Relaxed structures from a DFT study of CH3NCHC(CH2)O adsorbed on Ni-terminated δ-Ni2Si(100) (axes b < a < c)

They can include metastable forms and reference structures, such as a clean host or a free molecule. Learned potentials proposed many of the starting structures, and made any amorphous part.

A slab (C4H6NNi48OSi24), relaxed in rev-vdW-DF2 with the first 32 atoms held:
84
Lattice="10.2355 0 0 -0.551 10.2207 0 0 0 25" pbc="T T F"
Ni 0.311 1.679 6
Ni 7.85 4.234 6
Ni 5.154 6.789 6
Ni 2.457 9.344 6
Ni 4.737 0.949 6.646
Ni 2.041 3.504 6.646
Ni 9.58 6.059 6.646
Ni 6.883 8.614 6.646
Si 9.008 0.055 6.872
Si 6.311 2.61 6.872
Si 3.615 5.165 6.872
Si 0.918 7.72 6.872
Si 2.542 1.332 7.232
Si -0.155 3.887 7.232
Si 7.384 6.443 7.232
Si 4.687 8.998 7.232
Ni 8.507 2.226 7.459
Ni 5.81 4.782 7.459
Ni 3.114 7.337 7.459
Ni 0.417 9.892 7.459
Ni 6.777 0.401 8.104
Ni 4.081 2.956 8.104
Ni 1.384 5.511 8.104
Ni 8.923 8.067 8.104
Ni 0.762 2.154 8.508
Ni 8.3 4.709 8.508
Ni 5.604 7.264 8.508
Ni 2.907 9.819 8.508
Ni 9.268 0.329 9.154
Ni 6.571 2.884 9.154
Ni 3.874 5.439 9.154
Ni 1.178 7.994 9.154
Si 9.829 6.316 9.222
Si 4.993 1.222 9.345
Si 2.296 3.777 9.398
Si 7.139 8.885 9.365
Si 8.729 2.461 9.774
Si 6.033 5.016 9.778
Si 3.362 7.574 9.778
Si 0.636 10.151 9.787
Ni 2.772 1.583 9.927
Ni 0.073 4.131 9.934
Ni 7.629 6.689 9.92
Ni 4.918 9.239 9.928
Ni 7.176 0.799 10.515
Ni 4.467 3.39 10.531
Ni 1.837 5.927 10.563
Ni 9.322 8.537 10.56
Ni 2.495 9.411 11.034
Ni 0.357 1.751 11.052
Ni 7.901 4.282 11.064
Ni 5.261 6.844 11.053
Ni 9.619 6.074 11.423
Ni 4.719 0.941 11.575
Ni 6.932 8.53 11.616
Ni 1.901 3.534 11.668
Si 0.95 7.766 11.966
Ni 8.458 2.142 12.127
Ni 5.746 4.743 12.182
Ni 3.173 7.337 12.179
Si 4.718 9.009 12.25
Ni 0.382 9.912 12.245
Si 2.515 1.357 12.254
Si 6.243 2.55 12.282
Si 3.515 5.091 12.279
Si 7.437 6.286 12.293
Si 8.391 10.168 12.316
Si 9.911 3.937 12.378
Ni 6.755 0.374 12.89
Ni 4.031 2.93 12.888
Ni 1.349 5.711 12.941
Ni 9.038 7.952 12.962
O 9.534 4.279 14.043
N 7.946 6.703 14.072
C -0.098 5.471 14.417
C 9.265 6.662 14.528
H 6.017 7.457 14.481
C 1.204 5.463 14.947
C 6.935 7.2 15.024
H 1.644 4.502 15.215
H 9.453 7.276 15.419
H 1.574 6.346 15.473
H 7.304 8.095 15.549
H 6.717 6.404 15.753

A slab (C4H6NNi48OSi24), relaxed in rev-vdW-DF2 with the first 32 atoms held:
84
Lattice="10.2355 0 0 -0.551 10.2207 0 0 0 25" pbc="T T F"
Ni 0.311 1.679 6
Ni 7.85 4.234 6
Ni 5.154 6.789 6
Ni 2.457 9.344 6
Ni 4.737 0.949 6.646
Ni 2.041 3.504 6.646
Ni 9.58 6.059 6.646
Ni 6.883 8.614 6.646
Si 9.008 0.055 6.872
Si 6.311 2.61 6.872
Si 3.615 5.165 6.872
Si 0.918 7.72 6.872
Si 2.542 1.332 7.232
Si -0.155 3.887 7.232
Si 7.384 6.443 7.232
Si 4.687 8.998 7.232
Ni 8.507 2.226 7.459
Ni 5.81 4.782 7.459
Ni 3.114 7.337 7.459
Ni 0.417 9.892 7.459
Ni 6.777 0.401 8.104
Ni 4.081 2.956 8.104
Ni 1.384 5.511 8.104
Ni 8.923 8.067 8.104
Ni 0.762 2.154 8.508
Ni 8.3 4.709 8.508
Ni 5.604 7.264 8.508
Ni 2.907 9.819 8.508
Ni 9.268 0.329 9.154
Ni 6.571 2.884 9.154
Ni 3.874 5.439 9.154
Ni 1.178 7.994 9.154
Si 2.298 3.775 9.345
Si 9.846 6.327 9.346
Si 7.128 8.89 9.281
Si 4.997 1.218 9.372
Si 8.735 2.469 9.776
Si 6.028 5.027 9.789
Si 3.331 7.576 9.775
Si 0.655 10.117 9.797
Ni 2.78 1.579 9.925
Ni 0.072 4.125 9.93
Ni 7.62 6.698 9.882
Ni 4.914 9.24 9.947
Ni 4.503 3.386 10.534
Ni 1.775 5.922 10.513
Ni 7.179 0.858 10.566
Ni 9.335 8.481 10.583
Ni 0.374 1.714 11.032
Ni 7.885 4.298 11.025
Ni 5.171 6.852 11.073
Ni 2.536 9.407 11.056
Ni 6.842 8.635 11.492
Ni 4.763 0.859 11.626
Ni 2.028 3.484 11.576
Ni 9.531 6.055 11.583
Si 9.013 0.03 12.076
Ni 3.006 7.295 12.135
Ni 8.514 2.255 12.184
Si 6.252 2.549 12.221
Ni 5.786 4.757 12.218
Si 7.331 6.457 12.166
Ni 0.434 9.86 12.224
Si 2.565 1.314 12.256
Si -0.153 3.895 12.261
Si 3.554 5.107 12.278
Si 0.776 7.641 12.335
Si 4.689 8.884 12.418
Ni 6.917 0.399 12.938
Ni 4.057 2.926 12.879
Ni 1.348 5.478 12.891
Ni 8.785 8.109 12.973
O 4.848 8.71 14.14
C 5.988 9.449 14.529
N 8.098 8.104 14.769
C 6.405 0.581 14.887
H 5.41 1.025 14.944
C 6.999 8.598 15.222
H 9.047 6.295 15.252
H 7.197 1.062 15.466
C 8.901 7.29 15.694
H -0.346 7.755 15.806
H 6.719 8.359 16.262
H 8.418 7.197 16.68

A slab (C4H6NNi48OSi24), relaxed in rev-vdW-DF2 with the first 32 atoms held:
84
Lattice="10.2355 0 0 -0.551 10.2207 0 0 0 25" pbc="T T F"
Ni 0.311 1.679 6
Ni 7.85 4.234 6
Ni 5.154 6.789 6
Ni 2.457 9.344 6
Ni 4.737 0.949 6.646
Ni 2.041 3.504 6.646
Ni 9.58 6.059 6.646
Ni 6.883 8.614 6.646
Si 9.008 0.055 6.872
Si 6.311 2.61 6.872
Si 3.615 5.165 6.872
Si 0.918 7.72 6.872
Si 2.542 1.332 7.232
Si -0.155 3.887 7.232
Si 7.384 6.443 7.232
Si 4.687 8.998 7.232
Ni 8.507 2.226 7.459
Ni 5.81 4.782 7.459
Ni 3.114 7.337 7.459
Ni 0.417 9.892 7.459
Ni 6.777 0.401 8.104
Ni 4.081 2.956 8.104
Ni 1.384 5.511 8.104
Ni 8.923 8.067 8.104
Ni 0.762 2.154 8.508
Ni 8.3 4.709 8.508
Ni 5.604 7.264 8.508
Ni 2.907 9.819 8.508
Ni 9.268 0.329 9.154
Ni 6.571 2.884 9.154
Ni 3.874 5.439 9.154
Ni 1.178 7.994 9.154
Si 5.004 1.214 9.337
Si 2.306 3.785 9.346
Si 9.832 6.338 9.299
Si 7.136 8.89 9.339
Si 8.749 2.46 9.781
Si 6.032 5.017 9.78
Si 3.336 7.573 9.784
Si 0.643 10.145 9.786
Ni 2.778 1.588 9.904
Ni 0.1 4.155 9.899
Ni 7.603 6.691 9.913
Ni 4.914 9.235 9.929
Ni 7.2 0.834 10.53
Ni 9.324 8.534 10.527
Ni 4.5 3.339 10.574
Ni 1.842 5.974 10.659
Ni 7.933 4.253 11.007
Ni 0.396 1.781 11.057
Ni 5.118 6.792 11.077
Ni 2.477 9.349 11.052
Ni 9.524 6.04 11.508
Ni 4.698 0.915 11.566
Ni 2.042 3.595 11.592
Ni 6.838 8.568 11.565
Ni 5.857 4.694 12.144
Si 0.804 7.69 12.105
Si 2.524 1.355 12.191
Ni 8.485 2.167 12.212
Si 10.023 3.865 12.211
Si 7.342 6.42 12.248
Ni 0.374 9.907 12.224
Si 6.246 2.482 12.271
Si 3.656 5.141 12.283
Si 4.663 8.986 12.255
Si 8.367 10.172 12.278
Ni 3.046 7.386 12.382
Ni 6.736 0.337 12.9
Ni 8.874 8.004 12.881
Ni 4.067 2.933 12.977
Ni 1.076 5.522 13.073
O 3.519 5.887 13.933
C 2.422 5.337 14.603
N 3.41 3.094 14.774
C 1.361 6.177 14.987
H 1.496 7.259 14.965
H 3.307 1.007 15.077
C 2.587 4.011 15.186
C 3.587 1.917 15.628
H 0.618 5.791 15.688
H 4.65 1.828 15.894
H 1.974 3.811 16.078
H 2.987 1.992 16.55

A slab (C4H6NNi48OSi24), relaxed in rev-vdW-DF2 with the first 32 atoms held:
84
Lattice="10.2355 0 0 -0.551 10.2207 0 0 0 25" pbc="T T F"
Ni 0.311 1.679 6
Ni 7.85 4.234 6
Ni 5.154 6.789 6
Ni 2.457 9.344 6
Ni 4.737 0.949 6.646
Ni 2.041 3.504 6.646
Ni 9.58 6.059 6.646
Ni 6.883 8.614 6.646
Si 9.008 0.055 6.872
Si 6.311 2.61 6.872
Si 3.615 5.165 6.872
Si 0.918 7.72 6.872
Si 2.542 1.332 7.232
Si -0.155 3.887 7.232
Si 7.384 6.443 7.232
Si 4.687 8.998 7.232
Ni 8.507 2.226 7.459
Ni 5.81 4.782 7.459
Ni 3.114 7.337 7.459
Ni 0.417 9.892 7.459
Ni 6.777 0.401 8.104
Ni 4.081 2.956 8.104
Ni 1.384 5.511 8.104
Ni 8.923 8.067 8.104
Ni 0.762 2.154 8.508
Ni 8.3 4.709 8.508
Ni 5.604 7.264 8.508
Ni 2.907 9.819 8.508
Ni 9.268 0.329 9.154
Ni 6.571 2.884 9.154
Ni 3.874 5.439 9.154
Ni 1.178 7.994 9.154
Si 4.997 1.208 9.348
Si 2.288 3.762 9.276
Si 9.827 6.346 9.333
Si 7.142 8.885 9.366
Si 6.063 5.045 9.727
Si 8.742 2.482 9.787
Si 3.358 7.593 9.753
Si 0.654 10.136 9.798
Ni 2.78 1.579 9.929
Ni 0.084 4.156 9.905
Ni 7.623 6.697 9.95
Ni 4.922 9.246 9.954
Ni 7.226 0.818 10.518
Ni 9.335 8.529 10.537
Ni 4.583 3.39 10.561
Ni 1.774 6.05 10.614
Ni 0.361 1.74 11.049
Ni 5.19 6.775 11.027
Ni 7.778 4.282 11.087
Ni 2.498 9.29 11.081
Ni 2.024 3.514 11.502
Ni 4.657 0.951 11.596
Ni 9.556 6.023 11.565
Ni 6.841 8.572 11.605
Si 3.617 5.147 11.738
Si 6.261 2.55 12.03
Ni 8.485 2.191 12.205
Si -0.193 3.863 12.219
Si 0.865 7.66 12.199
Ni 0.388 9.886 12.221
Si 2.505 1.367 12.281
Si 7.359 6.408 12.294
Si 4.649 8.99 12.281
Si 8.375 10.192 12.299
Ni 3.135 7.246 12.479
Ni 5.76 4.785 12.595
Ni 6.715 0.394 12.859
Ni 8.902 8.018 12.882
Ni 3.988 3.063 12.986
Ni 1.307 5.429 12.987
N 5.047 4.145 14.326
C 3.451 6.731 14.421
C 2.867 5.409 14.598
H 4.532 6.786 14.596
C 3.721 4.186 14.678
H 6.836 3.089 14.755
O 1.611 5.256 14.882
H 2.868 7.507 14.933
C 5.933 3.444 15.269
H 3.395 3.519 15.492
H 5.421 2.588 15.742
H 6.234 4.157 16.053

A slab (C4H6NNi48OSi24), relaxed in rev-vdW-DF2 with the first 32 atoms held:
84
Lattice="10.2355 0 0 -0.551 10.2207 0 0 0 25" pbc="T T F"
Ni 0.311 1.679 6
Ni 7.85 4.234 6
Ni 5.154 6.789 6
Ni 2.457 9.344 6
Ni 4.737 0.949 6.646
Ni 2.041 3.504 6.646
Ni 9.58 6.059 6.646
Ni 6.883 8.614 6.646
Si 9.008 0.055 6.872
Si 6.311 2.61 6.872
Si 3.615 5.165 6.872
Si 0.918 7.72 6.872
Si 2.542 1.332 7.232
Si -0.155 3.887 7.232
Si 7.384 6.443 7.232
Si 4.687 8.998 7.232
Ni 8.507 2.226 7.459
Ni 5.81 4.782 7.459
Ni 3.114 7.337 7.459
Ni 0.417 9.892 7.459
Ni 6.777 0.401 8.104
Ni 4.081 2.956 8.104
Ni 1.384 5.511 8.104
Ni 8.923 8.067 8.104
Ni 0.762 2.154 8.508
Ni 8.3 4.709 8.508
Ni 5.604 7.264 8.508
Ni 2.907 9.819 8.508
Ni 9.268 0.329 9.154
Ni 6.571 2.884 9.154
Ni 3.874 5.439 9.154
Ni 1.178 7.994 9.154
Si 4.978 1.203 9.186
Si 2.295 3.794 9.379
Si 9.844 6.337 9.378
Si 7.159 8.882 9.375
Si 8.752 2.479 9.729
Si 6.059 5.045 9.728
Si 3.349 7.565 9.808
Si 0.634 10.148 9.816
Ni 2.773 1.602 9.89
Ni 0.084 4.133 9.946
Ni 7.62 6.695 9.948
Ni 4.941 9.239 9.884
Ni 1.79 5.95 10.543
Ni 9.339 8.501 10.537
Ni 7.34 0.803 10.641
Ni 4.469 3.565 10.642
Ni 7.872 4.243 10.998
Ni 0.192 1.717 11.12
Ni 5.194 6.704 11.09
Ni 2.461 9.338 11.086
Ni 4.699 0.909 11.351
Ni 2.051 3.415 11.634
Ni 9.54 6.01 11.609
Ni 6.8 8.622 11.631
Si 6.3 2.601 11.656
Si 2.501 1.253 12.186
Ni 3.079 7.246 12.243
Si 4.617 8.941 12.175
Ni 0.341 9.848 12.243
Si 8.874 0 12.32
Si -0.167 3.845 12.264
Si 3.573 5.018 12.327
Si 7.342 6.423 12.268
Si 0.838 7.63 12.33
Ni 8.395 2.241 12.592
Ni 5.865 4.715 12.606
Ni 1.356 5.437 12.906
Ni 8.858 8.03 12.892
Ni 6.446 0.503 12.997
Ni 4.253 2.684 12.981
N 5.256 1.347 14.342
O 7.721 2.779 14.325
C 6.607 3.422 14.488
H 3.332 9.965 14.547
C 6.554 4.848 14.554
C 5.355 2.658 14.695
H 7.51 5.34 14.745
H 5.689 5.305 15.048
C 4.362 0.517 15.164
H 4.677 3.035 15.477
H 3.582 1.124 15.653
H 4.966 0.014 15.937
